Relaxed point defects in Nd2Ge2O7 (Fd-3m)

Each is one defect in a periodic cell, named by the atoms that it adds and removes. Nearby atoms may have rearranged, and its site needn't be the most stable one. Unless it was free, the lattice is the bulk crystal's, which may come from another functional.

One O vacancy (Ge16Nd16O55), relaxed in r2SCAN:
87
Lattice="0 10.1643 0 -10.1643 0 0 0 0 10.1643" pbc="T T T"
Ge -7.619 2.501 0.04
Nd -2.551 2.534 0.007
Nd -10.158 5.068 0.007
Ge -5.079 5.078 0.009
Nd -7.628 7.627 0.001
O -1.291 8.892 0.723
O -6.32 3.799 0.783
O -8.934 9.401 1.231
O -3.878 1.271 1.271
O -0.76 1.271 1.271
O -8.934 3.304 1.31
O -3.791 4.358 1.278
O -8.895 6.353 1.271
O -5.819 6.353 1.271
O -1.791 6.353 1.271
O -3.791 8.347 1.263
O -1.291 3.814 1.818
O -6.32 8.907 1.758
Ge -7.619 0.04 2.501
Nd -2.551 0.007 2.534
Nd -7.628 5.078 2.54
Ge -2.53 5.104 2.546
Nd -10.158 7.637 2.534
Ge -5.079 7.627 2.532
Nd -4.98 2.613 2.613
Ge -0.024 2.556 2.556
O -8.934 1.31 3.304
O -3.814 6.359 3.279
O -6.32 0.783 3.799
O -1.291 1.818 3.814
O -9.438 3.836 3.836
O -6.356 3.823 3.823
O -3.278 3.829 3.829
O -1.272 5.831 3.817
O -6.355 6.898 3.806
O -8.345 8.925 3.78
O -4.345 8.903 3.802
O -1.276 8.906 3.799
O -8.893 6.372 4.342
O -3.791 1.278 4.358
Nd -10.158 0.007 5.068
Ge -5.079 0.009 5.078
Nd -7.628 2.54 5.078
Ge -2.53 2.546 5.104
Ge -10.159 5.089 5.089
Nd -5.106 5.104 5.104
Ge -7.624 7.639 5.066
Nd -2.539 7.629 5.076
O -1.272 3.817 5.831
O -6.355 8.899 5.807
O -8.893 8.363 6.334
O -3.814 9.426 6.347
O -8.895 1.271 6.353
O -5.819 1.271 6.353
O -1.791 1.271 6.353
O -3.814 3.279 6.359
O -8.893 4.342 6.372
O -6.887 6.353 6.353
O -3.797 6.353 6.353
O -0.733 6.353 6.353
O -6.355 3.806 6.898
O -1.272 8.889 6.874
Nd -7.628 0.001 7.627
Nd -10.158 2.534 7.637
Ge -5.079 2.532 7.627
Ge -7.624 5.066 7.639
Nd -2.539 5.076 7.629
Ge -10.159 7.616 7.616
Nd -5.106 7.602 7.602
Ge -2.53 10.159 7.601
O -3.791 1.263 8.347
O -8.893 6.334 8.363
O -1.291 0.723 8.892
O -6.32 1.758 8.907
O -8.345 3.78 8.925
O -4.345 3.802 8.903
O -1.276 3.799 8.906
O -6.355 5.807 8.899
O -1.272 6.874 8.889
O -9.438 8.869 8.869
O -6.356 8.883 8.883
O -3.278 8.876 8.876
O -8.934 1.231 9.401
O -3.814 6.347 9.426
Nd -4.98 10.092 10.092
Ge -0.024 10.149 10.149
Ge -2.53 7.601 10.159
